Relaxed surfaces of HgMg2Te2Se (Cmc21)

Miller indices refer to the conventional cell with roughly a = 13.4 Å, b = 7.7 Å, c = 7.3 Å. A slab's termination, or an adsorbate's site, needn't be the most stable one. Unless it was free, the lattice is the bulk crystal's, which may come from another functional.

A (110) slab (4 Hg, 8 Mg, 4 Se and 8 Te atoms), relaxed in r2SCAN+rVV10:
24
Lattice="7.3175 0 0 0 7.728 0 0 0 25.519" pbc="T T F"
Te 6.271 4.274 6.962
Se 2.699 7.198 7.095
Mg 3.77 5.033 7.72
Hg 0.273 6.547 7.683
Mg 3.394 0.612 9.244
Te 6.19 0.582 9.426
Mg 7.023 3.247 9.434
Te 2.522 3.255 9.426
Se 6.259 4.48 11.582
Te 2.503 7.136 11.614
Mg 7.034 6.928 11.683
Hg 3.557 4.522 11.763
Mg 3.375 0.822 13.836
Hg 7.215 3.228 13.756
Te 6.162 0.614 13.905
Se 2.6 3.27 13.937
Mg 3.364 4.503 16.085
Te 6.181 4.495 16.093
Te 2.531 7.167 16.093
Mg 7.053 7.138 16.275
Hg 3.931 1.203 17.836
Mg 0.111 2.717 17.799
Se 6.357 0.552 18.424
Te 2.612 3.476 18.557

A (010) slab (6 Hg, 12 Mg, 6 Se and 12 Te atoms), relaxed in r2SCAN+rVV10:
36
Lattice="7.3175 0 0 0 13.3916 0 0 0 23.3869" pbc="T T F"
Te 2.657 2.308 6.858
Te 2.657 11.083 6.858
Se 2.759 6.696 7.011
Mg 0.182 2.101 7.908
Hg 0.378 6.696 7.868
Mg 0.182 11.291 7.908
Hg 3.363 0 8.222
Mg 3.357 4.581 8.291
Mg 3.357 8.811 8.291
Se 6.246 0 8.528
Te 6.177 4.448 8.543
Te 6.177 8.944 8.543
Se 2.59 0 10.918
Te 2.481 4.449 10.963
Te 2.481 8.943 10.963
Hg 7.21 0 11.098
Mg 7.01 4.604 11.223
Mg 7.01 8.788 11.223
Mg 3.351 2.092 12.164
Mg 3.351 11.3 12.164
Hg 3.551 6.696 12.289
Te 6.14 2.247 12.423
Te 6.14 11.145 12.423
Se 6.249 6.696 12.469
Te 2.518 2.248 14.844
Te 2.518 11.144 14.844
Se 2.587 6.696 14.859
Mg 7.016 2.115 15.096
Mg 7.016 11.276 15.096
Hg 7.022 6.696 15.165
Hg 4.036 0 15.519
Mg 3.841 4.595 15.479
Mg 3.841 8.796 15.479
Se 6.417 0 16.376
Te 6.316 4.387 16.529
Te 6.316 9.004 16.529

A (100) slab (4 Hg, 8 Mg, 4 Se and 8 Te atoms), relaxed in r2SCAN+rVV10 with the first 8 atoms held:
24
Lattice="7.3175 0 0 0 7.717 0 0 0 25.6105" pbc="T T F"
Te 6.244 1.261 11.606
Te 2.585 6.456 11.606
Mg 3.465 1.38 11.755
Mg 7.124 6.337 11.755
Se 2.684 2.604 13.856
Hg 7.314 2.574 13.856
Hg 3.656 5.143 13.856
Se 6.342 5.113 13.856
Se 6.427 1.391 7.071
Se 2.768 6.326 7.071
Hg 4.03 0.753 7.742
Hg 0.371 6.964 7.742
Mg 7.131 2.503 9.251
Mg 3.473 5.214 9.251
Te 2.61 2.568 9.385
Te 6.269 5.149 9.385
Mg 3.398 1.398 16.022
Mg 7.057 6.319 16.022
Te 6.214 1.28 16.092
Te 2.555 6.437 16.092
Mg 0.146 2.976 17.865
Mg 3.804 4.741 17.865
Te 2.694 2.366 18.513
Te 6.353 5.351 18.513

A (310) slab (6 Hg, 12 Mg, 6 Se and 12 Te atoms), relaxed in r2SCAN+rVV10:
36
Lattice="7.3175 0 0 0 13.3726 0 0 0 23.6562" pbc="T T F"
Te 6.337 3.289 6.999
Te 6.377 12.255 7.02
Se 6.385 7.814 7.125
Mg 3.86 12.259 7.878
Mg 3.844 3.527 7.996
Hg 4.033 7.732 8.061
Hg 7.004 5.573 8.398
Mg 6.999 9.943 8.397
Mg 6.999 1.085 8.586
Te 2.533 1.171 8.631
Se 2.575 5.606 8.674
Te 2.504 10.01 8.666
Se 6.254 1.105 11.084
Mg 3.334 5.605 11.129
Te 6.136 5.557 11.126
Te 6.141 10.024 11.084
Hg 3.551 1.108 11.31
Mg 3.355 10.183 11.339
Mg 7.014 3.215 12.318
Hg 7.21 12.29 12.347
Te 2.478 7.841 12.53
Mg 6.993 7.793 12.527
Te 2.482 3.374 12.572
Se 2.596 12.293 12.572
Te 6.163 3.388 14.99
Se 6.233 7.792 14.983
Te 6.192 12.227 15.025
Mg 3.34 12.313 15.071
Mg 3.34 3.455 15.259
Hg 3.345 7.825 15.258
Hg 0.375 5.666 15.595
Mg 0.186 9.871 15.661
Mg 0.202 1.139 15.779
Se 2.726 5.584 16.531
Te 2.718 1.142 16.636
Te 2.678 10.109 16.657
